Relaxed point defects in ZrLi2O3 (C2/c)

Each is one defect in a periodic cell, named by the atoms that it adds and removes. Nearby atoms may have rearranged, and its site needn't be the most stable one. Unless it was free, the lattice is the bulk crystal's, which may come from another functional.

One O vacancy (Li32O47Zr16), loosely relaxed in r2SCAN:
95
Lattice="10.7406 0 0.0429 -4.0878 0 9.9888 3.3264 -9.0336 5.0159" pbc="T T T"
Li 2.157 -0.677 1.282
Li 7.51 -0.679 1.312
O 5.823 -3.831 2.458
O 11.2 -3.826 2.475
O 3.019 -2.263 2.519
O 8.387 -2.269 2.539
O 0.209 -0.683 2.555
O 5.57 -0.697 2.586
Li 3.837 -6.711 3.747
Li 9.204 -6.706 3.784
Zr 6.506 -5.341 3.783
Zr 11.89 -5.339 3.782
Li 9.172 -3.855 3.817
Li 3.827 -3.833 3.8
Li 1.161 -2.191 3.759
Li 6.566 -2.182 3.756
Zr 3.859 -0.832 3.779
Zr 9.234 -0.832 3.792
O 4.784 -5.206 4.95
O 2.119 -0.691 4.949
O 1.997 -6.779 4.985
O 7.344 -6.792 5.024
O 10.178 -5.215 4.976
O -0.685 -2.268 5.009
O 7.501 -0.707 4.959
O 4.542 -8.347 5.084
O 9.905 -8.344 5.105
O 7.279 -3.873 5.064
O 1.869 -3.836 5.057
O 4.636 -2.276 5.065
Li 2.998 -5.229 6.076
Li 2.782 -2.271 6.189
Zr 2.803 -8.207 6.262
Zr 8.168 -8.22 6.277
Li 10.856 -6.851 6.298
Li 5.494 -6.815 6.27
Li 8.181 -5.208 6.291
Zr 0.157 -3.723 6.265
Zr 5.568 -3.662 6.293
Li 8.265 -2.329 6.277
Li 0.133 -0.69 6.252
Li 5.42 -0.681 6.357
O 6.458 -8.365 7.479
O 11.837 -8.353 7.492
O 3.645 -6.76 7.488
O 8.998 -6.785 7.533
O 9.152 -3.829 7.467
O 0.959 -2.264 7.515
O -1.853 -0.695 7.545
O 0.79 -5.221 7.59
O 6.229 -5.197 7.583
O 6.286 -2.244 7.566
O 3.529 -0.677 7.583
Li 4.538 -8.353 8.731
Li 1.774 -6.669 8.725
Li -0.89 -2.179 8.734
Li 9.83 -8.366 8.812
Li 7.109 -6.691 8.766
Zr 9.798 -5.352 8.786
Zr 4.455 -5.343 8.757
Li 7.085 -3.837 8.842
Li 4.525 -2.111 8.846
Zr 1.807 -0.828 8.759
Zr 7.185 -0.807 8.789
Li 1.605 -3.839 8.895
O 2.744 -5.162 9.896
O 0.072 -0.689 9.932
O 5.397 -6.789 9.967
O 10.645 -6.784 10.047
O 8.103 -5.189 9.989
O -2.745 -2.254 9.999
O 5.446 -0.683 9.967
O 7.883 -8.374 10.114
O 2.498 -8.349 10.078
O -0.184 -3.839 10.053
O 5.18 -3.829 10.067
O 2.612 -2.239 10.051
Zr 0.759 -8.215 11.238
Li 6.178 -5.197 11.241
Zr -1.898 -3.681 11.247
Zr 6.135 -8.194 11.267
Li 3.423 -6.871 11.311
Li 8.828 -6.861 11.286
Li 0.698 -5.207 11.309
Zr 3.467 -3.702 11.267
Li 0.791 -2.324 11.278
Li 6.153 -2.332 11.293
O 4.419 -8.35 12.452
O 9.79 -8.346 12.488
O 1.604 -6.783 12.492
O 6.975 -6.773 12.528
O -1.199 -5.205 12.552
O 4.145 -5.232 12.552
Li 2.446 -8.355 13.752
Li 7.801 -8.342 13.795

One O vacancy (Li32O47Zr16, charge -2, atomic moments summing to 1.2 μB), loosely relaxed in r2SCAN:
95
Lattice="10.7406 0 0.0429 -4.0878 0 9.9888 3.3264 -9.0336 5.0159" pbc="T T T"
Li 7.799 -0.65 1.157
Li 10.216 -2.249 1.322
Li 2.118 -0.647 1.345
O 5.849 -3.831 2.427
O 11.175 -3.816 2.502
O 3.032 -2.265 2.518
O 8.392 -2.263 2.517
O 0.216 -0.667 2.619
O 5.606 -0.697 2.588
Li 3.963 -3.819 3.644
Zr 6.548 -5.318 3.74
Li 9.243 -3.814 3.737
Li 6.561 -2.201 3.713
Li 3.854 -6.665 3.794
Li 9.199 -6.704 3.768
Zr 11.888 -5.359 3.81
Li 1.153 -2.187 3.811
Zr 3.877 -0.825 3.765
Zr 9.196 -0.804 3.765
O 4.81 -5.149 4.869
O 7.391 -6.783 5.014
O 2.028 -6.709 5.037
O 10.149 -5.211 4.979
O 4.7 -2.263 5.01
O 10.008 -2.258 5.049
O 2.158 -0.727 4.954
O 7.465 -0.68 4.977
O 9.975 -8.368 5.077
O 4.605 -8.314 5.091
O 1.811 -3.792 5.063
O 7.246 -3.84 5.082
Li 2.912 -5.086 6.056
Li 5.641 -6.877 6.218
Li 2.815 -2.333 6.207
Zr 8.254 -8.239 6.27
Li 8.175 -5.211 6.266
Zr 0.091 -3.695 6.25
Zr 5.514 -3.718 6.296
Li 8.149 -2.32 6.348
Li 5.462 -0.707 6.327
Li 10.947 -6.833 6.355
Li 0.007 -0.702 6.372
Zr 2.99 -7.931 6.491
O 6.552 -8.372 7.442
O 3.753 -3.853 7.397
O 11.853 -8.296 7.536
O 9.017 -6.777 7.539
O 6.182 -5.259 7.541
O 9.103 -3.825 7.472
O 0.935 -2.256 7.498
O 6.317 -2.258 7.543
O 0.74 -5.182 7.593
O -1.881 -0.69 7.59
O 3.536 -0.706 7.557
Zr 4.305 -5.621 8.54
Li 7.086 -6.722 8.721
Li 1.841 -3.874 8.68
Li 4.492 -2.274 8.738
Zr 1.824 -0.849 8.736
Li 9.86 -8.344 8.811
Li 1.653 -6.676 8.816
Zr 9.778 -5.316 8.81
Li -0.948 -2.151 8.776
Li 6.91 -3.871 8.904
Zr 7.066 -0.774 8.894
Li 4.383 -8.467 8.976
O 2.69 -5.241 9.942
O 0.111 -0.696 9.934
O 5.267 -6.845 9.996
O 8.058 -5.188 10.001
O 2.642 -2.307 9.955
O -2.764 -2.214 10.05
O 5.391 -0.712 9.987
O 7.885 -8.345 10.098
O 10.644 -6.772 10.063
O -0.228 -3.823 10.07
O 5.229 -3.809 10.062
O 2.484 -8.405 10.165
Li 3.44 -6.888 11.238
Li 0.866 -5.197 11.163
Li 6.157 -5.201 11.18
Zr 3.555 -3.746 11.155
Li 0.829 -2.368 11.231
Zr 0.746 -8.236 11.295
Zr 6.147 -8.195 11.269
Li 8.836 -6.851 11.309
Zr -1.942 -3.671 11.266
O 4.436 -8.363 12.458
O 9.756 -8.336 12.519
O 1.603 -6.777 12.512
O 6.974 -6.777 12.533
O 4.19 -5.218 12.547
O -1.23 -5.19 12.564
Li 2.338 -8.358 13.861
Li 7.791 -8.352 13.885

One O vacancy (Li32O47Zr16, charge -1, atomic moments summing to 0.8 μB), relaxed in r2SCAN:
95
Lattice="10.7406 0 0.0429 -4.0878 0 9.9888 3.3264 -9.0336 5.0159" pbc="T T T"
Li 2.151 -0.682 1.275
Li 7.534 -0.692 1.294
O 5.817 -3.821 2.468
O 11.21 -3.828 2.465
O 3.02 -2.267 2.514
O 8.381 -2.27 2.545
O 0.207 -0.7 2.549
O 5.569 -0.696 2.586
Li 3.858 -6.714 3.737
Li 9.175 -6.691 3.772
Zr 6.485 -5.304 3.823
Zr 11.883 -5.344 3.774
Li 3.814 -3.84 3.789
Li 1.151 -2.19 3.757
Li 6.57 -2.191 3.776
Zr 3.859 -0.834 3.775
Zr 9.23 -0.829 3.79
Li 9.101 -3.862 3.874
O 4.725 -5.281 4.917
O 2.114 -0.695 4.94
O 7.344 -6.796 5.02
O 12.71 -6.794 5.025
O 10.177 -5.216 4.973
O 1.862 -3.839 5.047
O -0.677 -2.261 5.006
O 7.498 -0.702 4.955
O 9.911 -8.351 5.101
O 4.553 -8.349 5.087
O 7.327 -3.857 5.065
O 4.611 -2.284 5.055
Li 3.014 -5.26 6.041
Li 2.768 -2.286 6.181
Zr 2.818 -8.214 6.253
Zr 8.168 -8.22 6.264
Li 10.869 -6.859 6.282
Li 5.482 -6.841 6.261
Li 8.12 -5.201 6.33
Zr 0.148 -3.723 6.257
Zr 5.49 -3.704 6.304
Li 8.173 -2.365 6.279
Li 0.099 -0.69 6.276
Li 5.423 -0.697 6.359
O 6.456 -8.373 7.466
O 11.834 -8.359 7.486
O 3.642 -6.791 7.495
O 9 -6.794 7.532
O 6.25 -5.245 7.548
O 9.152 -3.832 7.474
O 0.958 -2.267 7.511
O 6.342 -2.229 7.544
O -1.825 -0.677 7.547
O 0.786 -5.226 7.583
O 3.537 -0.674 7.573
Li 4.518 -8.332 8.733
Li 1.798 -6.674 8.709
Zr 4.452 -5.288 8.7
Li -0.883 -2.17 8.728
Li 9.841 -8.371 8.807
Li 7.097 -6.691 8.753
Zr 9.804 -5.363 8.784
Li 7.077 -3.832 8.819
Li 4.57 -2.158 8.819
Zr 1.83 -0.84 8.755
Zr 7.18 -0.827 8.772
Li 1.611 -3.835 8.889
O 2.746 -5.155 9.882
O 0.08 -0.694 9.928
O 5.401 -6.768 9.964
O 10.647 -6.79 10.045
O 8.101 -5.191 9.979
O -2.729 -2.25 9.997
O 5.435 -0.689 9.96
O 7.884 -8.377 10.106
O 2.51 -8.344 10.07
O -0.173 -3.847 10.053
O 5.2 -3.818 10.098
O 2.608 -2.244 10.058
Zr 0.777 -8.21 11.247
Zr 6.12 -8.184 11.248
Li 6.179 -5.202 11.216
Zr -1.897 -3.684 11.238
Li 8.831 -6.875 11.287
Li 3.423 -6.838 11.307
Li 0.717 -5.212 11.314
Zr 3.481 -3.72 11.269
Li 0.811 -2.331 11.279
Li 6.147 -2.344 11.3
O 4.422 -8.355 12.453
O 9.794 -8.339 12.488
O 1.613 -6.774 12.472
O 6.975 -6.775 12.515
O -1.204 -5.21 12.539
O 4.143 -5.237 12.551
Li 2.449 -8.337 13.752
Li 7.813 -8.344 13.782
